Relaxed structures from a DFT study of the coincidence interface of NiAl(110) with O-terminated α-quartz SiO2(0001)

They can include metastable forms and reference structures, such as a clean host or a free molecule. Learned potentials proposed many of the starting structures, and made any amorphous part.

A slab (Al65Ni65O96Si40), relaxed in r2SCAN with the first 24 atoms held:
266
Lattice="8.5906 0 0 0 20.2483 0 0 0 29.8395" pbc="T T F"
Si 1.661 1.992 22.673
Si 5.957 4.523 22.673
Si 1.661 7.054 22.673
Si 5.957 9.585 22.673
Si 1.661 12.116 22.673
Si 5.957 14.647 22.673
Si 1.661 17.178 22.673
Si 5.957 19.709 22.673
O 1.901 0.489 23.312
O 6.196 3.02 23.312
O 1.901 5.551 23.312
O 6.196 8.082 23.312
O 1.901 10.613 23.312
O 6.196 13.144 23.312
O 1.901 15.675 23.312
O 6.196 18.206 23.312
O 5.451 0.489 23.84
O 1.155 3.02 23.84
O 5.451 5.551 23.84
O 1.155 8.082 23.84
O 5.451 10.613 23.84
O 1.155 13.144 23.84
O 5.451 15.675 23.84
O 1.155 18.206 23.84
Al 0.348 13.938 5.536
Al 3.215 13.941 5.532
Al 6.093 13.94 5.536
Al 0.38 18.037 5.521
Al 3.219 18.024 5.541
Al 6.075 18.036 5.55
Al 0.387 1.862 5.736
Al 3.238 1.858 5.746
Al 0.37 9.858 5.705
Al 3.234 9.866 5.684
Al 6.094 9.865 5.688
Ni 1.784 15.987 5.686
Ni 4.652 15.983 5.685
Ni 7.512 15.994 5.689
Al 6.091 1.861 5.762
Ni 1.792 11.905 5.776
Ni 4.651 11.915 5.757
Ni 7.526 11.906 5.78
Ni 1.82 20.063 5.781
Ni 4.637 20.059 5.794
Ni 7.533 20.074 5.768
Al 6.107 5.848 5.853
Al 0.376 5.853 5.86
Al 3.241 5.854 5.855
Ni 4.663 3.846 6.047
Ni 7.545 3.85 6.046
Ni 1.813 7.862 6.01
Ni 4.678 7.866 5.997
Ni 7.522 7.862 6.008
Ni 1.813 3.853 6.053
Ni 1.777 13.946 7.635
Ni 4.648 13.967 7.642
Al 0.352 15.978 7.6
Al 3.201 15.979 7.599
Al 6.083 15.983 7.602
Ni 7.551 18.004 7.591
Al 0.364 11.913 7.69
Al 3.23 11.93 7.68
Al 6.076 11.933 7.678
Ni 7.51 13.956 7.674
Ni 1.805 17.999 7.68
Ni 4.611 17.997 7.661
Al 0.369 20.041 7.664
Al 3.242 20.036 7.726
Al 6.092 20.043 7.672
Ni 1.825 9.909 7.818
Ni 4.668 9.924 7.807
Ni 7.503 9.916 7.801
Ni 1.817 1.808 7.898
Ni 4.634 1.807 7.918
Ni 7.565 1.812 7.856
Al 6.097 3.833 7.95
Al 0.371 7.877 7.913
Al 3.261 7.879 7.911
Al 6.093 7.872 7.931
Al 0.394 3.833 7.969
Al 3.241 3.83 7.963
Ni 1.816 5.866 8.02
Ni 4.678 5.857 7.995
Ni 7.535 5.852 8.024
Al 6.139 17.972 9.529
Al 0.351 13.936 9.636
Al 3.212 14 9.618
Al 6.042 13.975 9.647
Ni 1.735 15.962 9.595
Ni 4.621 16.012 9.595
Al 0.357 18.005 9.644
Ni 1.752 19.99 9.606
Ni 7.508 20.017 9.649
Ni 1.823 11.907 9.704
Ni 4.635 11.935 9.713
Ni 7.496 11.921 9.687
Ni 7.526 15.948 9.656
Ni 4.765 20.009 9.718
Al 6.122 1.786 9.827
Al 0.341 9.914 9.783
Al 6.087 9.913 9.822
Al 3.148 17.991 9.777
Al 0.416 1.751 9.949
Ni 1.849 7.908 9.903
Al 3.294 9.908 9.853
Al 3.195 1.714 10.039
Ni 1.86 3.81 9.991
Ni 4.63 3.794 10.008
Ni 7.546 3.816 9.953
Al 6.122 5.843 10.037
Al 0.377 5.861 10.041
Al 3.268 5.851 10.013
Ni 4.659 7.869 10.016
Ni 7.523 7.871 9.952
Ni 4.805 18.052 11.414
Ni 1.801 13.932 11.508
Ni 4.549 13.972 11.533
Ni 7.491 13.99 11.507
Ni 7.515 17.822 11.488
Ni 0.307 20.013 11.618
Ni 3.184 19.974 11.585
Ni 1.784 9.979 11.666
Ni 7.523 9.969 11.744
Al 6.085 12.05 11.741
Al 5.922 15.937 11.736
Ni 3.109 16.032 11.679
Ni 1.606 18.039 11.709
Ni 4.829 1.681 11.812
Ni 7.468 1.83 11.785
Al 0.375 12.012 11.777
Ni 1.895 5.875 11.895
Al 0.436 7.932 11.923
Ni 4.793 10.007 11.882
Al 3.213 11.957 11.927
Al 6.274 19.863 11.91
Al 0.404 3.843 11.953
Al 6.087 3.825 11.959
Ni 4.695 5.818 12.018
Al 6.104 7.95 11.996
Al 0.312 15.958 12.033
Ni 1.719 1.831 12.138
Ni 7.559 5.917 12.106
Al 3.314 7.903 12.292
Al 3.306 3.779 12.423
Al 3.493 17.742 13.276
Ni 6.063 17.625 13.45
Ni 8.098 18.838 13.518
Al 2.109 14.928 13.6
Al 1.832 20.044 13.553
Al 6.185 1.669 13.829
Al 1.82 9.652 13.848
O 0.436 15.602 13.929
O 3.204 8.581 14.187
O 3.144 3.492 14.337
Al 5.61 5.756 14.27
O 7.371 5.92 14.257
Al 5.442 10.835 14.325
Al 1.379 2.9 14.386
O 4.323 12.154 14.517
O 3.103 19.159 14.49
O 7.09 11.265 14.648
O 7.698 1.817 14.67
O 4.577 17.263 14.658
O 7.397 17.523 14.757
O 0.565 19.859 14.8
O 0.731 4.378 14.925
O 2.765 14.289 14.984
O 5.049 1.871 15.085
O 0.8 9.917 15.126
O 5.111 7.098 15.2
Si 8.315 16.299 15.298
Si 4.199 3.119 15.541
Si 8.438 5.587 15.454
Si 8.459 0.798 15.642
Si 4.084 8.23 15.552
Si 3.858 13.297 15.599
Si 8.251 10.889 15.715
Si 4.092 18.48 15.657
O 5.201 4.457 15.761
O 5.014 9.635 15.835
O 0.746 6.861 15.917
O 1.174 1.837 15.969
O 5.101 14.216 16.055
O 0.98 16.96 16.056
O 5.259 19.495 16.064
O 7.49 15.254 16.217
O 0.456 12.178 16.28
O 7.54 5.133 16.729
O 3.068 7.867 16.719
O 7.602 0.232 16.847
O 3.121 12.5 16.784
O 3.367 2.793 16.871
O 7.495 10.022 16.857
O 3.273 17.899 16.883
Si 6.197 14.754 17.122
Si 1.675 7.174 17.241
Si 6.106 4.66 17.253
Si 5.986 9.773 17.314
Si 1.996 2.141 17.442
Si 1.656 12.212 17.407
Si 1.846 17.285 17.391
Si 6.181 19.848 17.379
O 6.133 3.205 17.893
O 1.956 5.745 17.935
O 5.859 8.331 17.96
O 1.769 10.743 18.038
O 5.659 16.004 17.997
O 2.055 0.684 18.058
O 5.406 5.771 18.147
O 5.43 11.033 18.101
O 6.483 13.482 18.076
O 6.421 18.483 18.149
O 5.441 0.724 18.24
O 2.06 15.908 18.158
O 1.143 18.455 18.238
O 1.202 3.241 18.262
O 1.023 8.222 18.254
O 1.259 13.381 18.411
Si 5.79 12.35 19.034
Si 5.793 17.259 19.037
Si 5.703 2.109 19.053
Si 1.452 4.665 19.058
Si 5.637 7.124 19.051
Si 1.346 9.589 19.096
Si 1.457 19.793 19.109
Si 1.476 14.779 19.183
O 4.376 12.814 19.64
O 4.36 17.685 19.637
O 0.066 0.071 19.693
O 4.308 2.564 19.687
O 0.042 5.096 19.668
O 0.038 15.241 19.71
O 4.273 7.448 19.801
O 8.571 10.029 19.8
O 6.904 6.974 20.011
O 6.9 1.951 20.093
O 2.599 4.467 20.145
O 2.574 9.391 20.106
O 6.864 11.969 20.149
O 6.821 17.003 20.221
O 2.603 19.55 20.177
O 2.563 14.61 20.332
Si 7.987 6.057 20.835
Si 7.989 1.004 20.867
Si 3.69 3.511 20.883
Si 3.692 8.518 20.897
Si 7.987 11.074 20.908
Si 3.712 13.627 20.905
Si 7.991 16.133 20.919
Si 3.737 18.6 20.859
O 0.559 1.94 21.446
O 4.865 4.437 21.439
O 0.573 6.979 21.422
O 4.888 9.466 21.406
O 0.573 12.027 21.434
O 4.882 19.565 21.428
O 4.881 14.575 21.453
O 0.549 17.114 21.461
O 7.288 0.061 21.941
O 7.278 5.131 21.923
O 3.012 2.556 21.959
O 3.031 7.641 22.048
O 7.321 10.182 22.047
O 3.049 12.62 21.957
O 7.353 15.173 22.021
O 3.04 17.671 21.952

A slab (Al65Ni65O96Si40), relaxed in r2SCAN with the first 24 atoms held:
266
Lattice="8.5906 0 0 0 20.2483 0 0 0 29.8395" pbc="T T F"
Si 1.661 1.992 22.673
Si 5.957 4.523 22.673
Si 1.661 7.054 22.673
Si 5.957 9.585 22.673
Si 1.661 12.116 22.673
Si 5.957 14.647 22.673
Si 1.661 17.178 22.673
Si 5.957 19.709 22.673
O 1.901 0.489 23.312
O 6.196 3.02 23.312
O 1.901 5.551 23.312
O 6.196 8.082 23.312
O 1.901 10.613 23.312
O 6.196 13.144 23.312
O 1.901 15.675 23.312
O 6.196 18.206 23.312
O 5.451 0.489 23.84
O 1.155 3.02 23.84
O 5.451 5.551 23.84
O 1.155 8.082 23.84
O 5.451 10.613 23.84
O 1.155 13.144 23.84
O 5.451 15.675 23.84
O 1.155 18.206 23.84
Al 0.219 9.85 5.539
Al 3.082 9.853 5.537
Al 5.95 9.852 5.534
Al 0.208 13.936 5.457
Al 3.072 13.932 5.456
Al 5.944 13.936 5.456
Al 0.239 18.015 5.476
Al 3.081 18.004 5.496
Al 5.936 18.014 5.504
Ni 4.508 11.898 5.641
Ni 7.38 11.9 5.649
Ni 1.648 15.972 5.643
Ni 4.509 15.967 5.642
Ni 7.369 15.977 5.646
Al 0.245 1.827 5.667
Al 3.098 1.825 5.672
Al 5.948 1.827 5.692
Al 0.226 5.809 5.722
Al 3.093 5.816 5.718
Al 5.963 5.808 5.717
Ni 1.637 11.894 5.659
Ni 1.679 20.036 5.734
Ni 4.502 20.031 5.749
Ni 7.392 20.047 5.724
Ni 1.651 7.836 5.824
Ni 4.532 7.841 5.81
Ni 7.383 7.836 5.819
Ni 1.671 3.818 5.957
Ni 4.519 3.818 5.956
Ni 7.399 3.813 5.956
Ni 4.528 9.896 7.641
Ni 7.367 9.897 7.641
Al 0.208 11.903 7.569
Al 3.081 11.909 7.557
Al 5.934 11.917 7.553
Ni 1.637 13.926 7.566
Ni 4.503 13.944 7.575
Ni 7.362 13.94 7.595
Al 0.213 15.959 7.554
Al 3.062 15.96 7.559
Al 5.942 15.964 7.558
Ni 1.667 17.978 7.638
Ni 4.477 17.975 7.62
Ni 7.413 17.984 7.55
Al 0.23 20.019 7.619
Al 5.955 20.02 7.629
Al 5.962 7.847 7.733
Al 0.21 7.852 7.733
Al 3.102 7.853 7.715
Ni 1.649 9.889 7.652
Al 3.105 20.01 7.676
Ni 1.681 1.783 7.83
Ni 7.423 1.789 7.792
Ni 4.486 1.783 7.85
Al 0.253 3.804 7.874
Al 3.098 3.809 7.871
Al 5.947 3.805 7.858
Ni 1.662 5.842 7.877
Ni 4.536 5.84 7.857
Ni 7.389 5.821 7.897
Al 6.009 17.953 9.493
Al 3.116 9.882 9.631
Ni 1.661 11.897 9.569
Ni 4.497 11.918 9.58
Ni 7.34 11.901 9.568
Al 0.194 13.913 9.563
Al 5.905 13.947 9.581
Al 3.069 13.981 9.56
Ni 1.592 15.941 9.553
Ni 7.389 15.931 9.612
Ni 4.489 15.992 9.554
Al 0.227 17.988 9.605
Ni 1.622 19.969 9.552
Ni 7.374 20.005 9.615
Ni 4.541 7.833 9.75
Ni 1.664 7.878 9.701
Al 0.193 9.892 9.657
Al 5.942 9.889 9.655
Al 3.016 17.967 9.743
Ni 4.626 19.981 9.671
Al 5.966 1.764 9.757
Ni 7.372 7.843 9.78
Al 0.287 1.732 9.886
Ni 1.716 3.785 9.898
Ni 4.485 3.767 9.926
Ni 7.399 3.783 9.852
Al 0.223 5.833 9.918
Al 3.12 5.819 9.876
Al 5.974 5.813 9.915
Al 3.059 1.695 9.981
Ni 1.628 13.919 11.44
Ni 4.685 18.041 11.381
Ni 1.693 9.918 11.538
Ni 4.434 13.941 11.47
Ni 7.339 13.942 11.452
Ni 7.4 17.81 11.453
Ni 3.048 19.958 11.535
Ni 4.544 9.936 11.596
Ni 7.34 9.928 11.586
Ni 2.985 16.012 11.631
Ni 0.199 20.007 11.577
Ni 7.319 1.813 11.697
Al 0.217 11.95 11.663
Al 3.048 11.949 11.69
Al 5.92 11.969 11.7
Al 5.795 15.918 11.694
Ni 1.479 18.014 11.684
Ni 4.69 1.671 11.765
Ni 1.722 5.835 11.771
Al 0.281 7.93 11.809
Al 3.097 7.857 11.778
Al 5.92 7.934 11.831
Al 0.254 3.824 11.87
Al 5.955 3.827 11.876
Ni 4.564 5.804 11.923
Al 6.155 19.853 11.883
Ni 7.408 5.917 11.983
Al 0.167 15.923 12.008
Ni 1.598 1.831 12.09
Al 3.167 3.773 12.372
Al 3.388 17.72 13.25
Ni 5.975 17.614 13.413
Al 2.009 14.901 13.546
Ni 8.008 18.836 13.481
Al 1.744 20.042 13.517
Al 2.048 9.856 13.744
Al 6.159 1.731 13.768
O 0.345 15.589 13.902
Al 5.484 5.869 14.215
O 3.024 3.52 14.298
O 7.24 6.009 14.255
Al 1.242 2.939 14.357
O 3.619 9.515 14.5
O 3.013 19.156 14.46
O 7.666 1.869 14.635
O 4.341 12.231 14.558
O 4.497 17.27 14.623
Al 5.209 10.762 14.71
O 6.923 11.084 14.696
O 7.315 17.517 14.722
O 0.762 9.914 14.824
O 0.475 19.877 14.763
O 0.607 4.433 14.873
O 2.711 14.325 14.938
O 5.008 1.965 15.001
O 4.909 7.244 15.062
Si 8.246 16.306 15.272
Si 8.319 5.637 15.428
Si 4.113 3.174 15.483
Si 8.394 0.824 15.612
Si 8.244 10.786 15.603
Si 3.808 13.369 15.6
Si 4.017 18.489 15.622
O 5.078 4.537 15.745
Si 4.098 8.437 15.68
O 1.107 1.861 15.95
O 0.636 6.892 15.934
O 0.911 16.978 16.025
O 5.175 19.515 16.038
O 5.014 14.305 16.102
O 5.171 9.619 16.212
O 0.447 12.098 16.156
O 7.441 15.26 16.207
O 2.942 7.943 16.639
O 7.442 5.155 16.708
O 7.522 0.261 16.805
O 3.321 2.788 16.823
O 3.072 12.535 16.766
O 7.698 9.921 16.866
O 3.217 17.892 16.854
Si 6.164 14.776 17.137
Si 6.012 4.678 17.232
Si 1.598 7.199 17.23
Si 1.593 12.202 17.338
Si 6.112 19.862 17.347
Si 1.956 2.146 17.412
Si 1.79 17.279 17.361
Si 6.26 9.705 17.528
O 6.067 3.213 17.85
O 1.929 5.77 17.906
O 2.017 0.684 18.023
O 1.755 10.746 18.003
O 5.658 16.013 18.036
O 6.143 8.25 18.128
O 6.473 13.485 18.059
O 2.004 15.892 18.113
O 6.382 18.5 18.114
O 5.387 0.732 18.228
O 5.344 5.772 18.178
O 1.11 18.45 18.227
O 1.194 3.255 18.252
O 0.996 8.226 18.297
O 5.702 10.966 18.306
O 1.145 13.378 18.321
Si 5.678 2.118 19.03
Si 1.451 4.683 19.039
Si 5.792 17.287 19.043
Si 5.634 7.077 19.137
Si 1.306 9.626 19.09
Si 5.862 12.389 19.107
Si 1.434 14.749 19.133
Si 1.439 19.793 19.088
O 4.404 12.786 19.647
O 4.358 17.699 19.645
O 0.055 0.075 19.682
O 4.297 2.575 19.69
O 0.044 5.102 19.669
O 4.234 7.539 19.737
O 8.51 10.108 19.744
O 0.021 15.232 19.708
O 6.899 1.959 20.049
O 2.611 4.496 20.118
O 2.514 9.446 20.133
O 2.596 19.557 20.15
O 6.798 6.842 20.191
O 2.553 14.544 20.246
O 6.845 17.051 20.211
O 6.914 12.152 20.278
Si 7.978 1.016 20.849
Si 3.687 3.535 20.877
Si 7.994 5.991 20.894
Si 3.657 8.563 20.887
Si 7.982 11.119 20.923
Si 3.712 13.615 20.891
Si 7.989 16.145 20.909
Si 3.725 18.616 20.856
O 0.554 1.938 21.445
O 4.876 4.457 21.426
O 0.557 6.962 21.441
O 4.868 9.481 21.415
O 0.612 12.018 21.424
O 4.867 19.578 21.437
O 4.863 14.578 21.456
O 0.556 17.109 21.457
O 7.271 0.076 21.923
O 3.032 17.685 21.949
O 2.999 2.589 21.955
O 7.349 5.028 21.987
O 3.017 7.642 22.016
O 7.313 10.184 22.023
O 3.052 12.629 21.965
O 7.338 15.19 22.009

A slab (Al66Ni66O96Si40), relaxed in r2SCAN with the first 24 atoms held:
268
Lattice="8.5906 0 0 0 20.2483 0 0 0 29.8395" pbc="T T F"
Si 1.661 1.992 22.673
Si 5.957 4.523 22.673
Si 1.661 7.054 22.673
Si 5.957 9.585 22.673
Si 1.661 12.116 22.673
Si 5.957 14.647 22.673
Si 1.661 17.178 22.673
Si 5.957 19.709 22.673
O 1.901 0.489 23.312
O 6.196 3.02 23.312
O 1.901 5.551 23.312
O 6.196 8.082 23.312
O 1.901 10.613 23.312
O 6.196 13.144 23.312
O 1.901 15.675 23.312
O 6.196 18.206 23.312
O 5.451 0.489 23.84
O 1.155 3.02 23.84
O 5.451 5.551 23.84
O 1.155 8.082 23.84
O 5.451 10.613 23.84
O 1.155 13.144 23.84
O 5.451 15.675 23.84
O 1.155 18.206 23.84
Al 0.358 14.418 5.329
Al 3.227 14.423 5.325
Al 6.096 14.422 5.324
Al 0.363 18.505 5.274
Al 3.227 18.493 5.274
Al 6.093 18.51 5.292
Al 0.388 2.318 5.412
Al 3.227 2.318 5.413
Al 6.089 2.321 5.433
Al 0.369 6.337 5.426
Al 3.238 6.338 5.427
Al 6.106 6.329 5.428
Al 0.368 10.384 5.413
Al 3.24 10.388 5.405
Al 6.099 10.38 5.406
Ni 1.772 16.466 5.439
Ni 4.673 16.464 5.435
Ni 1.814 0.277 5.493
Ni 4.645 0.281 5.513
Ni 7.531 0.291 5.512
Ni 7.524 16.468 5.451
Ni 4.654 4.32 5.648
Ni 7.544 4.314 5.649
Ni 1.81 8.365 5.592
Ni 4.667 8.36 5.583
Ni 7.534 8.358 5.592
Ni 1.8 12.406 5.588
Ni 4.67 12.41 5.575
Ni 7.521 12.403 5.581
Ni 1.804 4.327 5.65
Al 3.218 16.456 7.318
Al 0.39 0.275 7.4
Al 3.228 0.272 7.426
Al 6.077 0.285 7.41
Ni 1.787 14.433 7.444
Al 0.351 16.461 7.369
Al 6.093 16.472 7.362
Ni 1.791 18.477 7.386
Ni 4.64 18.485 7.382
Ni 7.542 18.494 7.392
Ni 7.571 2.286 7.541
Al 6.1 4.308 7.548
Ni 4.675 6.338 7.536
Ni 1.801 6.36 7.541
Al 0.371 8.378 7.498
Al 3.255 8.377 7.5
Al 6.095 8.364 7.495
Ni 1.816 10.402 7.539
Ni 7.509 10.381 7.545
Al 0.356 12.407 7.491
Al 3.244 12.418 7.488
Al 6.094 12.417 7.498
Ni 4.673 14.45 7.452
Ni 7.508 14.444 7.459
Ni 1.813 2.301 7.614
Ni 4.615 2.301 7.586
Al 0.379 4.315 7.567
Al 3.227 4.321 7.566
Ni 7.537 6.34 7.558
Ni 4.684 10.398 7.552
Ni 1.799 16.45 9.312
Ni 4.613 16.498 9.313
Al 6.107 18.492 9.344
Ni 1.813 0.238 9.373
Ni 4.667 0.285 9.437
Ni 7.516 0.252 9.356
Al 3.246 14.48 9.444
Ni 7.513 16.473 9.397
Al 0.384 18.513 9.425
Al 3.186 18.485 9.407
Al 6.13 2.292 9.483
Al 3.247 6.345 9.524
Al 6.101 6.337 9.54
Ni 1.826 8.401 9.481
Ni 4.706 8.377 9.545
Ni 7.506 8.379 9.504
Al 0.351 10.408 9.537
Ni 1.808 12.409 9.489
Ni 4.671 12.429 9.531
Ni 7.509 12.417 9.536
Al 0.327 14.447 9.457
Al 6.079 14.47 9.492
Al 0.399 2.25 9.649
Ni 1.806 4.314 9.583
Ni 4.648 4.289 9.593
Ni 7.544 4.332 9.579
Al 0.375 6.353 9.574
Al 3.284 10.404 9.563
Al 6.103 10.421 9.595
Al 3.181 2.245 9.737
Ni 4.65 18.645 11.19
Ni 0.314 0.265 11.35
Ni 1.812 14.376 11.313
Ni 7.531 18.439 11.292
Ni 1.885 6.33 11.434
Ni 4.605 14.426 11.412
Ni 7.495 14.599 11.446
Al 0.58 16.519 11.425
Al 5.767 16.536 11.421
Ni 1.837 18.625 11.393
Al 6.192 0.216 11.465
Ni 3.18 0.478 11.507
Ni 4.902 2.289 11.493
Ni 7.473 2.359 11.502
Ni 4.677 6.331 11.49
Ni 7.462 6.456 11.535
Al 0.452 8.354 11.495
Ni 1.809 10.436 11.454
Ni 3.136 16.464 11.509
Al 6.1 4.388 11.64
Al 3.263 8.384 11.582
Al 6.082 8.481 11.62
Ni 7.574 10.425 11.573
Al 3.21 12.413 11.615
Al 0.376 12.489 11.597
Al 6.115 12.516 11.616
Al 3.205 4.245 11.696
Al 0.329 4.43 11.731
Ni 4.746 10.486 11.673
Ni 1.414 2.331 11.954
Ni 7.408 16.813 12.943
Al 3.606 18.021 13.11
Ni 3.26 2.222 13.249
Al 1.773 0.001 13.408
Ni 7.712 8.42 13.378
Al 2.169 15.105 13.442
Al 6.184 2.214 13.546
Al 5.809 6.629 13.614
Al 1.671 9.794 13.629
Al 5.351 10.843 14.249
Al 1 3.163 14.395
O 3.026 19.227 14.366
O 0.222 4.695 14.507
O 3.046 9.353 14.538
O 3.612 14.708 14.463
O 4.822 2.147 14.636
O 7.601 2.054 14.557
O 7.288 6.835 14.554
O 0.246 9.694 14.61
O 0.881 15.131 14.606
Al 5.212 15.715 14.635
O 0.515 20.119 14.6
O 2.736 3.588 14.674
O 4.589 7.201 14.658
O 6.922 11.458 14.687
O 4.338 12.182 14.687
O 6.957 16.108 14.661
O 4.463 17.332 14.682
Si 8.315 0.92 15.488
Si 8.264 5.878 15.459
Si 3.941 8.396 15.469
Si 8.13 10.847 15.542
Si 3.976 13.46 15.527
Si 8.34 15.774 15.538
Si 3.996 3.164 15.622
Si 3.82 18.555 15.647
O 5.157 9.555 15.821
O 0.899 2.04 16.007
O 4.957 4.381 16.046
O 0.835 6.844 16.028
O 0.653 11.95 15.981
O 5.268 14.462 16.036
O 0.362 17.123 16.193
O 4.935 19.552 16.175
O 7.38 0.226 16.576
O 7.393 5.194 16.637
O 2.938 13.084 16.663
O 7.751 14.826 16.712
O 2.879 17.86 16.706
O 3.188 7.827 16.756
O 7.53 10.105 16.846
O 3.375 2.364 16.872
Si 6.026 4.621 17.288
Si 1.789 7.187 17.31
Si 6.055 9.644 17.292
Si 1.634 12.261 17.266
Si 6.067 19.858 17.335
Si 1.877 2.07 17.407
Si 6.307 14.623 17.401
Si 1.497 17.274 17.364
O 6.064 8.168 17.873
O 1.974 10.839 17.93
O 1.825 15.815 17.945
O 1.787 0.581 17.956
O 6.263 3.179 17.957
O 6.368 18.436 18.006
O 2.037 5.788 18.059
O 6.206 13.206 18.071
O 5.727 15.92 18.136
O 1.136 8.327 18.226
O 5.378 10.75 18.229
O 5.494 0.704 18.333
O 1.299 3.263 18.278
O 5.409 5.687 18.303
O 1.02 13.298 18.316
O 0.998 18.356 18.416
Si 1.455 9.713 19.027
Si 5.727 2.128 19.098
Si 1.478 4.671 19.112
Si 5.677 7.097 19.067
Si 5.658 12.086 19.139
Si 1.365 14.703 19.073
Si 5.817 17.301 19.054
Si 1.354 19.764 19.143
O 4.368 17.722 19.608
O 4.31 2.602 19.675
O 0.037 5.095 19.661
O 4.31 7.577 19.731
O 0.069 10.179 19.681
O 4.266 12.613 19.707
O 8.572 15.206 19.706
O 8.576 0.057 19.751
O 6.899 6.986 20.087
O 2.622 9.515 20.098
O 2.575 14.539 20.103
O 2.603 19.597 20.118
O 6.859 1.973 20.209
O 2.567 4.467 20.248
O 6.808 11.907 20.212
O 6.878 17.105 20.212
Si 3.722 18.642 20.836
Si 7.966 1.023 20.926
Si 3.694 3.504 20.908
Si 7.99 6.039 20.852
Si 3.697 8.572 20.877
Si 8.008 11.048 20.905
Si 3.683 13.617 20.873
Si 7.992 16.154 20.915
O 0.571 1.949 21.441
O 4.865 4.442 21.449
O 0.573 6.964 21.43
O 4.879 9.513 21.422
O 4.88 14.545 21.407
O 0.575 17.098 21.438
O 4.89 19.579 21.41
O 0.552 12.037 21.451
O 7.296 5.1 21.937
O 3.021 17.701 21.914
O 7.311 0.066 22.011
O 3.036 2.522 21.974
O 3.005 7.659 21.982
O 7.355 10.084 21.993
O 3.009 12.702 21.983
O 7.326 15.204 21.998
